Relaxed structures from a DFT study of Ru(dmbd)(CO)3 adsorbed on Ru(0001) precovered with 7.5 O per nm²

They can include metastable forms and reference structures, such as a clean host or a free molecule. Learned potentials proposed many of the starting structures, and made any amorphous part.

A slab (C9H10O15Ru101), relaxed in rev-vdW-DF2 with the first 50 atoms held:
135
Lattice="13.5531 0 0 -6.7765 11.7373 0 0 0 27.5" pbc="T T F"
Ru 0 1.565 6
Ru 2.711 1.565 6
Ru 5.421 1.565 6
Ru 8.132 1.565 6
Ru 10.842 1.565 6
Ru -1.355 3.912 6
Ru 1.355 3.912 6
Ru 4.066 3.912 6
Ru 6.777 3.912 6
Ru 9.487 3.912 6
Ru -2.711 6.26 6
Ru 0 6.26 6
Ru 2.711 6.26 6
Ru 5.421 6.26 6
Ru 8.132 6.26 6
Ru -4.066 8.607 6
Ru -1.355 8.607 6
Ru 1.355 8.607 6
Ru 4.066 8.607 6
Ru 6.776 8.607 6
Ru -5.421 10.955 6
Ru -2.711 10.955 6
Ru 0 10.955 6
Ru 2.711 10.955 6
Ru 5.421 10.955 6
Ru 1.355 0.782 8.138
Ru 4.066 0.782 8.138
Ru 6.777 0.782 8.138
Ru 9.487 0.782 8.138
Ru 12.198 0.782 8.138
Ru 0 3.13 8.138
Ru 2.711 3.13 8.138
Ru 5.421 3.13 8.138
Ru 8.132 3.13 8.138
Ru 10.843 3.13 8.138
Ru -1.355 5.477 8.138
Ru 1.355 5.477 8.138
Ru 4.066 5.477 8.138
Ru 6.777 5.477 8.138
Ru 9.487 5.477 8.138
Ru -2.711 7.825 8.138
Ru 0 7.825 8.138
Ru 2.711 7.825 8.138
Ru 5.421 7.825 8.138
Ru 8.132 7.825 8.138
Ru -4.066 10.172 8.138
Ru -1.355 10.172 8.138
Ru 1.355 10.172 8.138
Ru 4.066 10.172 8.138
Ru 6.777 10.172 8.138
Ru 0.011 1.554 10.244
Ru 9.494 3.903 10.243
Ru 0.004 6.262 10.243
Ru -4.071 8.604 10.241
Ru 4.091 8.613 10.248
Ru 0.007 10.958 10.249
Ru 2.705 10.95 10.244
Ru 2.714 1.553 10.258
Ru 5.435 1.56 10.262
Ru 8.114 1.567 10.278
Ru 10.885 1.572 10.31
Ru -1.356 3.906 10.256
Ru 1.357 3.9 10.321
Ru 4.069 3.915 10.261
Ru 6.771 3.925 10.323
Ru 2.722 6.239 10.282
Ru 5.423 6.259 10.256
Ru 8.14 6.263 10.259
Ru -1.347 8.595 10.26
Ru 1.334 8.602 10.274
Ru 6.782 8.593 10.306
Ru -5.425 10.964 10.294
Ru -2.692 10.957 10.323
Ru 5.416 10.958 10.252
Ru -2.705 6.252 10.355
Ru 9.483 0.798 12.324
Ru 2.688 7.832 12.304
Ru 1.397 10.149 12.345
Ru 4.023 10.171 12.342
Ru 1.39 0.758 12.401
Ru 6.802 0.828 12.422
Ru -0.014 3.111 12.424
Ru 8.096 3.102 12.377
Ru 10.83 3.138 12.409
Ru 4.019 5.449 12.433
Ru -1.346 5.469 12.445
Ru 1.407 5.451 12.382
Ru 6.775 5.496 12.434
Ru 9.479 5.471 12.442
Ru -2.687 7.812 12.433
Ru 0.034 7.799 12.419
Ru 8.151 7.835 12.424
Ru 6.804 10.142 12.45
Ru -4.058 10.2 12.37
Ru -1.334 10.164 12.432
Ru 4.051 0.73 12.463
Ru 12.149 0.711 12.54
Ru 5.478 3.124 12.468
Ru 2.686 3.156 12.463
Ru 5.409 7.851 12.476
O 9.404 3.825 13.649
O -4.044 8.68 13.638
O 0.139 10.944 13.617
O 0.027 1.544 13.657
O 2.695 1.541 13.686
O 5.452 1.531 13.689
O -1.373 3.9 13.678
O 4.065 3.918 13.691
O 0.127 6.218 13.656
O 5.382 6.25 13.666
O 8.14 6.281 13.686
O -1.316 8.588 13.668
C 4.135 8.714 13.913
C 10.864 0.216 14.098
O 3.171 8.05 14.382
C 7.267 10.425 14.37
O 9.867 0.824 14.502
Ru 5.131 10.37 14.737
O -5.38 10.615 15.1
H 2.591 9.727 15.864
C 3.482 10.261 16.198
H -0.036 0.362 16.426
C 5.782 11.582 16.503
H 5.293 7.442 16.608
H 3.291 11.27 16.561
H 11.706 0.494 16.707
H 3.523 7.607 16.707
C 4.568 9.493 16.718
C 5.792 10.218 16.915
C 4.473 8.03 17.045
H 7.248 8.599 16.957
C 7.001 9.532 17.481
H -5.674 10.184 17.471
H 4.534 7.915 18.141
H 6.778 9.266 18.529

A slab (C9H10O15Ru101), relaxed in rev-vdW-DF2 with the first 50 atoms held:
135
Lattice="13.5531 0 0 -6.7765 11.7373 0 0 0 27.5" pbc="T T F"
Ru 0 1.565 6
Ru 2.711 1.565 6
Ru 5.421 1.565 6
Ru 8.132 1.565 6
Ru 10.842 1.565 6
Ru -1.355 3.912 6
Ru 1.355 3.912 6
Ru 4.066 3.912 6
Ru 6.777 3.912 6
Ru 9.487 3.912 6
Ru -2.711 6.26 6
Ru 0 6.26 6
Ru 2.711 6.26 6
Ru 5.421 6.26 6
Ru 8.132 6.26 6
Ru -4.066 8.607 6
Ru -1.355 8.607 6
Ru 1.355 8.607 6
Ru 4.066 8.607 6
Ru 6.776 8.607 6
Ru -5.421 10.955 6
Ru -2.711 10.955 6
Ru 0 10.955 6
Ru 2.711 10.955 6
Ru 5.421 10.955 6
Ru 1.355 0.782 8.138
Ru 4.066 0.782 8.138
Ru 6.777 0.782 8.138
Ru 9.487 0.782 8.138
Ru 12.198 0.782 8.138
Ru 0 3.13 8.138
Ru 2.711 3.13 8.138
Ru 5.421 3.13 8.138
Ru 8.132 3.13 8.138
Ru 10.843 3.13 8.138
Ru -1.355 5.477 8.138
Ru 1.355 5.477 8.138
Ru 4.066 5.477 8.138
Ru 6.777 5.477 8.138
Ru 9.487 5.477 8.138
Ru -2.711 7.825 8.138
Ru 0 7.825 8.138
Ru 2.711 7.825 8.138
Ru 5.421 7.825 8.138
Ru 8.132 7.825 8.138
Ru -4.066 10.172 8.138
Ru -1.355 10.172 8.138
Ru 1.355 10.172 8.138
Ru 4.066 10.172 8.138
Ru 6.777 10.172 8.138
Ru 2.72 1.562 10.247
Ru -2.704 6.249 10.249
Ru 2.71 6.263 10.25
Ru 5.431 6.253 10.25
Ru -4.068 8.617 10.232
Ru -1.334 8.605 10.25
Ru 1.357 8.607 10.236
Ru 5.423 10.941 10.245
Ru 2.714 10.957 10.249
Ru 0.004 1.573 10.275
Ru 5.423 1.552 10.264
Ru 8.141 1.572 10.259
Ru 10.846 1.555 10.314
Ru -1.345 3.909 10.264
Ru 1.348 3.904 10.269
Ru 6.783 3.924 10.26
Ru 9.479 3.926 10.3
Ru 0.004 6.266 10.307
Ru 8.134 6.253 10.284
Ru 4.057 8.606 10.317
Ru 6.779 8.611 10.261
Ru -5.411 10.945 10.293
Ru 0.019 10.949 10.312
Ru -2.725 10.952 10.293
Ru 4.071 3.912 10.351
Ru -2.723 7.806 12.311
Ru 1.381 0.758 12.424
Ru 4.076 0.751 12.422
Ru 9.505 0.817 12.425
Ru 12.2 0.766 12.422
Ru 10.792 3.119 12.371
Ru 2.722 3.158 12.446
Ru 8.184 3.151 12.441
Ru -1.381 5.528 12.377
Ru 1.356 5.481 12.426
Ru 4.045 5.479 12.423
Ru 6.811 5.483 12.407
Ru 9.48 5.502 12.441
Ru 2.683 7.841 12.43
Ru 8.121 7.845 12.389
Ru 5.415 7.858 12.368
Ru 4.084 10.138 12.421
Ru 6.79 10.139 12.356
Ru -1.361 10.207 12.382
Ru 1.347 10.175 12.425
Ru 6.773 0.737 12.46
Ru -0.018 3.143 12.487
Ru 5.402 3.141 12.454
Ru -0.055 7.812 12.486
Ru -4.091 10.163 12.464
O 2.74 1.545 13.648
O -1.487 3.978 13.62
O 5.443 6.324 13.607
O 5.489 10.878 13.645
O 2.732 10.963 13.646
O -0.017 1.511 13.665
O 5.41 1.518 13.673
O 8.18 1.579 13.68
O 6.811 3.946 13.663
O 1.361 3.96 13.692
O 2.708 6.276 13.673
C -1.489 8.595 13.737
O 1.332 8.61 13.688
C 7.674 8.288 14.45
Ru -3.948 8.277 14.586
C -4.084 10.313 14.609
H 10.094 4.274 14.743
C 9.488 5.188 14.7
H 8.431 4.97 14.866
O -1.76 8.719 14.941
O 6.658 8.489 15.027
H -1.395 6.089 15.071
O -4.131 11.152 15.425
C -3.522 6.241 15.557
C -2.066 6.104 15.942
H 7.192 6.071 15.955
H -1.953 5.123 16.436
C 9.132 7.023 16.395
H -1.719 6.879 16.63
C 7.768 6.51 16.778
C -3.982 8.288 16.837
H -2.929 8.528 16.982
H 7.159 7.297 17.235
H -4.689 8.932 17.364
H 7.927 5.714 17.526

A slab (C9H10O15Ru101), relaxed in rev-vdW-DF2 with the first 50 atoms held:
135
Lattice="13.5531 0 0 -6.7765 11.7373 0 0 0 27.5" pbc="T T F"
Ru 0 1.565 6
Ru 2.711 1.565 6
Ru 5.421 1.565 6
Ru 8.132 1.565 6
Ru 10.842 1.565 6
Ru -1.355 3.912 6
Ru 1.355 3.912 6
Ru 4.066 3.912 6
Ru 6.777 3.912 6
Ru 9.487 3.912 6
Ru -2.711 6.26 6
Ru 0 6.26 6
Ru 2.711 6.26 6
Ru 5.421 6.26 6
Ru 8.132 6.26 6
Ru -4.066 8.607 6
Ru -1.355 8.607 6
Ru 1.355 8.607 6
Ru 4.066 8.607 6
Ru 6.776 8.607 6
Ru -5.421 10.955 6
Ru -2.711 10.955 6
Ru 0 10.955 6
Ru 2.711 10.955 6
Ru 5.421 10.955 6
Ru 1.355 0.782 8.138
Ru 4.066 0.782 8.138
Ru 6.777 0.782 8.138
Ru 9.487 0.782 8.138
Ru 12.198 0.782 8.138
Ru 0 3.13 8.138
Ru 2.711 3.13 8.138
Ru 5.421 3.13 8.138
Ru 8.132 3.13 8.138
Ru 10.843 3.13 8.138
Ru -1.355 5.477 8.138
Ru 1.355 5.477 8.138
Ru 4.066 5.477 8.138
Ru 6.777 5.477 8.138
Ru 9.487 5.477 8.138
Ru -2.711 7.825 8.138
Ru 0 7.825 8.138
Ru 2.711 7.825 8.138
Ru 5.421 7.825 8.138
Ru 8.132 7.825 8.138
Ru -4.066 10.172 8.138
Ru -1.355 10.172 8.138
Ru 1.355 10.172 8.138
Ru 4.066 10.172 8.138
Ru 6.777 10.172 8.138
Ru 2.707 1.549 10.25
Ru 0.006 6.26 10.245
Ru -4.075 8.604 10.243
Ru 0.011 10.951 10.242
Ru 2.707 10.958 10.247
Ru 0.005 1.556 10.251
Ru 5.426 1.563 10.276
Ru 8.116 1.567 10.281
Ru 10.878 1.565 10.291
Ru -1.357 3.914 10.252
Ru 1.356 3.901 10.322
Ru 4.076 3.908 10.276
Ru 6.769 3.921 10.289
Ru 9.497 3.903 10.265
Ru 2.722 6.237 10.281
Ru -2.69 6.265 10.32
Ru 5.435 6.26 10.279
Ru 8.127 6.261 10.268
Ru -1.343 8.6 10.255
Ru 1.34 8.601 10.273
Ru 4.092 8.611 10.25
Ru 6.782 8.594 10.3
Ru -5.428 10.965 10.293
Ru -2.691 10.954 10.317
Ru 5.419 10.958 10.254
Ru 9.484 0.842 12.338
Ru 2.692 7.83 12.303
Ru 1.394 10.153 12.344
Ru 4.026 10.169 12.339
Ru 4.044 0.721 12.446
Ru 1.382 0.76 12.404
Ru 6.8 0.766 12.411
Ru -0.011 3.113 12.428
Ru 8.203 3.097 12.377
Ru 10.757 3.142 12.382
Ru 1.406 5.445 12.384
Ru -1.38 5.469 12.435
Ru 4.007 5.466 12.45
Ru 9.525 5.48 12.366
Ru -2.678 7.824 12.415
Ru 0.036 7.798 12.42
Ru 8.147 7.837 12.427
Ru 6.804 10.142 12.447
Ru -4.059 10.208 12.364
Ru -1.323 10.174 12.437
Ru 12.154 0.701 12.542
Ru 5.439 3.107 12.516
Ru 2.691 3.158 12.459
Ru 6.811 5.493 12.503
Ru 5.415 7.845 12.481
O -1.474 3.876 13.641
O 0.106 6.196 13.642
O -4.043 8.688 13.62
O 2.697 1.534 13.681
O 5.442 1.468 13.675
O 0.024 1.557 13.661
O 6.935 3.836 13.668
O 3.992 3.948 13.722
O 5.363 6.281 13.694
O 8.265 6.267 13.673
O -1.319 8.588 13.661
O 0.154 10.919 13.651
C 4.131 8.718 13.91
C 10.877 0.237 14.105
O 3.166 8.056 14.38
C 7.258 10.424 14.374
O 9.898 0.863 14.525
Ru 5.129 10.375 14.736
O -5.383 10.609 15.1
H 2.586 9.734 15.857
C 3.477 10.266 16.193
H -0.038 0.359 16.43
C 5.779 11.581 16.503
H 5.274 7.439 16.599
H 3.288 11.275 16.557
H 11.705 0.493 16.711
H 3.506 7.613 16.709
C 4.56 9.494 16.715
C 5.786 10.216 16.913
C 4.461 8.032 17.042
H 7.235 8.59 16.961
C 6.992 9.528 17.482
H -5.68 10.175 17.468
H 4.528 7.916 18.137
H 6.768 9.267 18.53

A slab (C9H10O15Ru101), relaxed in rev-vdW-DF2 with the first 50 atoms held:
135
Lattice="13.5531 0 0 -6.7765 11.7373 0 0 0 27.5" pbc="T T F"
Ru 0 1.565 6
Ru 2.711 1.565 6
Ru 5.421 1.565 6
Ru 8.132 1.565 6
Ru 10.842 1.565 6
Ru -1.355 3.912 6
Ru 1.355 3.912 6
Ru 4.066 3.912 6
Ru 6.777 3.912 6
Ru 9.487 3.912 6
Ru -2.711 6.26 6
Ru 0 6.26 6
Ru 2.711 6.26 6
Ru 5.421 6.26 6
Ru 8.132 6.26 6
Ru -4.066 8.607 6
Ru -1.355 8.607 6
Ru 1.355 8.607 6
Ru 4.066 8.607 6
Ru 6.776 8.607 6
Ru -5.421 10.955 6
Ru -2.711 10.955 6
Ru 0 10.955 6
Ru 2.711 10.955 6
Ru 5.421 10.955 6
Ru 1.355 0.782 8.138
Ru 4.066 0.782 8.138
Ru 6.777 0.782 8.138
Ru 9.487 0.782 8.138
Ru 12.198 0.782 8.138
Ru 0 3.13 8.138
Ru 2.711 3.13 8.138
Ru 5.421 3.13 8.138
Ru 8.132 3.13 8.138
Ru 10.843 3.13 8.138
Ru -1.355 5.477 8.138
Ru 1.355 5.477 8.138
Ru 4.066 5.477 8.138
Ru 6.777 5.477 8.138
Ru 9.487 5.477 8.138
Ru -2.711 7.825 8.138
Ru 0 7.825 8.138
Ru 2.711 7.825 8.138
Ru 5.421 7.825 8.138
Ru 8.132 7.825 8.138
Ru -4.066 10.172 8.138
Ru -1.355 10.172 8.138
Ru 1.355 10.172 8.138
Ru 4.066 10.172 8.138
Ru 6.777 10.172 8.138
Ru -1.335 3.922 10.245
Ru -0.005 6.252 10.245
Ru -4.051 8.609 10.248
Ru 0.003 10.955 10.237
Ru 0.007 1.564 10.256
Ru 2.693 1.562 10.285
Ru 5.43 1.577 10.27
Ru 8.123 1.56 10.284
Ru 10.841 1.558 10.263
Ru 1.348 3.909 10.286
Ru 4.073 3.915 10.274
Ru 6.762 3.916 10.252
Ru 9.487 3.891 10.289
Ru -2.7 6.242 10.267
Ru 8.114 6.247 10.324
Ru 2.722 6.255 10.294
Ru 5.423 6.263 10.253
Ru -1.354 8.595 10.269
Ru 1.361 8.639 10.29
Ru 4.08 8.614 10.294
Ru 6.778 8.603 10.251
Ru -2.72 10.944 10.287
Ru -5.409 10.958 10.262
Ru 2.704 10.951 10.278
Ru 5.437 10.953 10.305
Ru 0.007 7.813 12.344
Ru -1.376 10.095 12.346
Ru 1.4 0.807 12.434
Ru 4.019 0.755 12.371
Ru 6.763 0.76 12.423
Ru 9.512 0.818 12.351
Ru 12.134 0.755 12.41
Ru 0.03 3.109 12.434
Ru 2.654 3.134 12.37
Ru 1.393 5.48 12.368
Ru 4.001 5.494 12.433
Ru 9.456 5.485 12.383
Ru 2.722 7.825 12.36
Ru 5.417 7.817 12.408
Ru 8.157 7.788 12.435
Ru -2.699 7.861 12.423
Ru 6.775 10.142 12.406
Ru -3.983 10.195 12.45
Ru 4.128 10.202 12.448
Ru 5.432 3.092 12.512
Ru 8.162 3.111 12.457
Ru 10.81 3.101 12.452
Ru -1.332 5.474 12.484
Ru 6.823 5.451 12.463
Ru 1.397 10.152 12.506
O -0.047 1.503 13.636
O -2.787 6.265 13.637
O 5.373 6.267 13.648
O 6.787 8.549 13.635
O -0.119 10.845 13.615
O -5.381 10.979 13.629
O 5.334 1.446 13.674
O -1.32 3.859 13.663
O 3.915 3.898 13.652
O 6.846 3.899 13.726
O 0.15 6.336 13.654
O -4.009 8.628 13.682
C 9.539 3.188 14.009
C 2.338 9.344 14.174
O 2.468 8.2 14.593
C 4.756 10.48 14.557
Ru 2.91 11.172 14.649
O 9.52 3.35 15.18
O 5.681 10.229 15.235
H 7.009 0.579 15.277
C 8.004 0.538 15.717
H 8.442 1.509 15.939
H -0.281 10.102 16.013
C 1.567 11.108 16.447
C 10.574 0.327 16.479
H 10.229 1.362 16.45
H 11.644 0.21 16.646
H 0.966 9.025 16.705
C 0.551 10.04 16.727
C 2.944 10.991 16.868
H 3.049 8.848 17.222
H 4.552 9.741 17.559
C 3.458 9.791 17.606
H 0.138 10.208 17.736
H 3.168 9.871 18.668

A slab (C9H10O15Ru101), relaxed in rev-vdW-DF2 with the first 50 atoms held:
135
Lattice="13.5531 0 0 -6.7765 11.7373 0 0 0 27.5" pbc="T T F"
Ru 0 1.565 6
Ru 2.711 1.565 6
Ru 5.421 1.565 6
Ru 8.132 1.565 6
Ru 10.842 1.565 6
Ru -1.355 3.912 6
Ru 1.355 3.912 6
Ru 4.066 3.912 6
Ru 6.777 3.912 6
Ru 9.487 3.912 6
Ru -2.711 6.26 6
Ru 0 6.26 6
Ru 2.711 6.26 6
Ru 5.421 6.26 6
Ru 8.132 6.26 6
Ru -4.066 8.607 6
Ru -1.355 8.607 6
Ru 1.355 8.607 6
Ru 4.066 8.607 6
Ru 6.776 8.607 6
Ru -5.421 10.955 6
Ru -2.711 10.955 6
Ru 0 10.955 6
Ru 2.711 10.955 6
Ru 5.421 10.955 6
Ru 1.355 0.782 8.138
Ru 4.066 0.782 8.138
Ru 6.777 0.782 8.138
Ru 9.487 0.782 8.138
Ru 12.198 0.782 8.138
Ru 0 3.13 8.138
Ru 2.711 3.13 8.138
Ru 5.421 3.13 8.138
Ru 8.132 3.13 8.138
Ru 10.843 3.13 8.138
Ru -1.355 5.477 8.138
Ru 1.355 5.477 8.138
Ru 4.066 5.477 8.138
Ru 6.777 5.477 8.138
Ru 9.487 5.477 8.138
Ru -2.711 7.825 8.138
Ru 0 7.825 8.138
Ru 2.711 7.825 8.138
Ru 5.421 7.825 8.138
Ru 8.132 7.825 8.138
Ru -4.066 10.172 8.138
Ru -1.355 10.172 8.138
Ru 1.355 10.172 8.138
Ru 4.066 10.172 8.138
Ru 6.777 10.172 8.138
Ru 5.417 1.549 10.28
Ru 0.019 1.561 10.295
Ru 2.707 1.574 10.256
Ru 8.149 1.579 10.276
Ru 10.834 1.567 10.285
Ru -1.356 3.903 10.29
Ru 1.373 3.919 10.25
Ru 4.053 3.895 10.299
Ru 6.789 3.908 10.276
Ru 9.48 3.906 10.25
Ru 8.126 6.246 10.287
Ru -2.71 6.277 10.299
Ru 0.015 6.26 10.256
Ru 2.697 6.251 10.3
Ru 5.435 6.268 10.258
Ru -4.058 8.6 10.254
Ru -1.345 8.597 10.253
Ru 1.346 8.598 10.302
Ru 4.081 8.614 10.263
Ru 6.768 8.599 10.3
Ru -2.721 10.948 10.314
Ru 5.41 10.948 10.282
Ru -5.419 10.959 10.259
Ru -0.007 10.955 10.286
Ru 2.72 10.954 10.265
Ru 12.191 0.838 12.332
Ru 4.15 0.74 12.401
Ru 6.692 0.733 12.402
Ru 1.326 0.755 12.424
Ru 9.508 0.772 12.43
Ru -0.072 3.068 12.4
Ru 5.389 3.111 12.364
Ru 10.941 3.112 12.402
Ru 2.752 3.159 12.442
Ru 4.019 5.444 12.38
Ru -1.383 5.477 12.369
Ru 6.773 5.515 12.442
Ru 9.526 5.49 12.374
Ru -2.763 7.805 12.425
Ru 0.057 7.836 12.433
Ru 2.661 7.794 12.388
Ru 8.114 7.764 12.384
Ru -4.101 10.147 12.442
Ru 1.314 10.143 12.374
Ru 4.111 10.181 12.443
Ru 6.714 10.169 12.38
Ru -1.348 10.263 12.39
Ru 8.142 3.13 12.474
Ru 1.397 5.492 12.459
Ru 5.464 7.843 12.452
O 2.808 1.528 13.605
O 8.066 1.481 13.619
O 1.274 3.847 13.628
O 6.688 3.908 13.627
O 9.653 3.971 13.637
O -0.063 6.223 13.637
O 5.349 6.238 13.645
O 4.024 8.571 13.629
O -1.344 8.704 13.59
O 2.677 10.91 13.62
O -4.144 8.525 13.675
O -5.54 10.923 13.657
H 2.851 5.877 15.21
H 0.558 9.008 15.322
H 2.347 9.133 15.72
H -1.131 8.1 15.86
C 1.407 8.6 15.875
H 0.147 4.501 16.022
C 2.796 6.468 16.145
H 3.64 7.171 16.128
C 1.484 7.2 16.187
C 0.262 6.553 16.578
C -0.913 7.371 16.642
C 0.216 5.098 16.948
H 2.927 5.768 16.979
H -1.801 6.921 17.091
H 1.107 4.759 17.491
H -0.672 4.877 17.555
Ru 0.646 8.28 17.953
C -0.252 9.967 18.072
O -0.81 10.975 18.074
C 2.306 8.793 18.774
O 3.311 9.116 19.237
C -0.046 7.5 19.561
O -0.488 7.021 20.513

A slab (C9H10O15Ru101), relaxed in rev-vdW-DF2 with the first 50 atoms held:
135
Lattice="13.5531 0 0 -6.7765 11.7373 0 0 0 27.5" pbc="T T F"
Ru 0 1.565 6
Ru 2.711 1.565 6
Ru 5.421 1.565 6
Ru 8.132 1.565 6
Ru 10.842 1.565 6
Ru -1.355 3.912 6
Ru 1.355 3.912 6
Ru 4.066 3.912 6
Ru 6.777 3.912 6
Ru 9.487 3.912 6
Ru -2.711 6.26 6
Ru 0 6.26 6
Ru 2.711 6.26 6
Ru 5.421 6.26 6
Ru 8.132 6.26 6
Ru -4.066 8.607 6
Ru -1.355 8.607 6
Ru 1.355 8.607 6
Ru 4.066 8.607 6
Ru 6.776 8.607 6
Ru -5.421 10.955 6
Ru -2.711 10.955 6
Ru 0 10.955 6
Ru 2.711 10.955 6
Ru 5.421 10.955 6
Ru 1.355 0.782 8.138
Ru 4.066 0.782 8.138
Ru 6.777 0.782 8.138
Ru 9.487 0.782 8.138
Ru 12.198 0.782 8.138
Ru 0 3.13 8.138
Ru 2.711 3.13 8.138
Ru 5.421 3.13 8.138
Ru 8.132 3.13 8.138
Ru 10.843 3.13 8.138
Ru -1.355 5.477 8.138
Ru 1.355 5.477 8.138
Ru 4.066 5.477 8.138
Ru 6.777 5.477 8.138
Ru 9.487 5.477 8.138
Ru -2.711 7.825 8.138
Ru 0 7.825 8.138
Ru 2.711 7.825 8.138
Ru 5.421 7.825 8.138
Ru 8.132 7.825 8.138
Ru -4.066 10.172 8.138
Ru -1.355 10.172 8.138
Ru 1.355 10.172 8.138
Ru 4.066 10.172 8.138
Ru 6.777 10.172 8.138
Ru 2.713 1.563 10.247
Ru 8.139 1.566 10.243
Ru 10.848 1.552 10.232
Ru 5.412 6.256 10.243
Ru -4.061 8.611 10.237
Ru 5.431 10.944 10.248
Ru 0.011 10.955 10.249
Ru -0.011 1.546 10.327
Ru 5.428 1.55 10.314
Ru -1.37 3.913 10.285
Ru 1.35 3.924 10.271
Ru 4.052 3.903 10.279
Ru 6.787 3.897 10.257
Ru 9.486 3.908 10.273
Ru -2.697 6.259 10.256
Ru 0.018 6.262 10.251
Ru 2.706 6.254 10.268
Ru 8.14 6.267 10.273
Ru -1.34 8.607 10.307
Ru 1.368 8.607 10.253
Ru 4.055 8.604 10.284
Ru 6.81 8.603 10.305
Ru -5.413 10.934 10.277
Ru -2.719 10.954 10.269
Ru 2.709 10.964 10.319
Ru 5.384 3.132 12.344
Ru 9.528 5.425 12.338
Ru 4.08 5.468 12.34
Ru 6.725 5.469 12.331
Ru 5.417 7.827 12.336
Ru 4.095 0.795 12.433
Ru 6.776 0.789 12.416
Ru 9.472 0.808 12.438
Ru 12.195 0.799 12.44
Ru 0.006 3.092 12.388
Ru 2.726 3.108 12.427
Ru -2.691 7.802 12.357
Ru 2.756 7.867 12.443
Ru 4.024 10.14 12.377
Ru -1.345 10.166 12.406
Ru 1.407 10.15 12.434
Ru 6.768 10.159 12.417
Ru 1.331 0.772 12.459
Ru 8.118 3.196 12.5
Ru 10.863 3.154 12.459
Ru -1.404 5.506 12.457
Ru 1.35 5.453 12.514
Ru 8.105 7.724 12.539
Ru -0.05 7.822 12.452
Ru -4.08 10.121 12.503
O 0.027 10.942 13.643
O 5.329 10.872 13.631
O 2.758 1.579 13.676
O 8.097 1.597 13.685
O 10.845 1.569 13.686
O 1.33 3.811 13.675
O -0.084 6.305 13.714
O 2.881 6.259 13.658
O -3.982 8.478 13.684
O 1.377 8.611 13.684
O -5.492 10.936 13.697
O -2.656 10.946 13.666
C 6.775 4.089 13.968
C -1.799 4.172 13.975
C 6.809 7.061 14.076
O 5.835 3.422 14.455
O 5.826 7.658 14.532
Ru 8.008 5.575 14.575
O -1.607 4.059 15.135
H -3.073 6.955 15.352
C 9.794 6.22 15.774
H -4.483 8.773 16.007
H 10.262 5.285 16.075
C 7.912 4.376 16.416
C 8.618 6.707 16.405
H 7.113 3.641 16.516
H 8.92 3.965 16.502
H 7.37 8.499 16.475
C 8.405 8.174 16.641
C 7.612 5.726 16.752
H 5.905 7.056 16.995
H 5.537 5.318 17.123
C 6.285 6.09 17.346
H 8.655 8.391 17.694
H 6.388 6.147 18.444
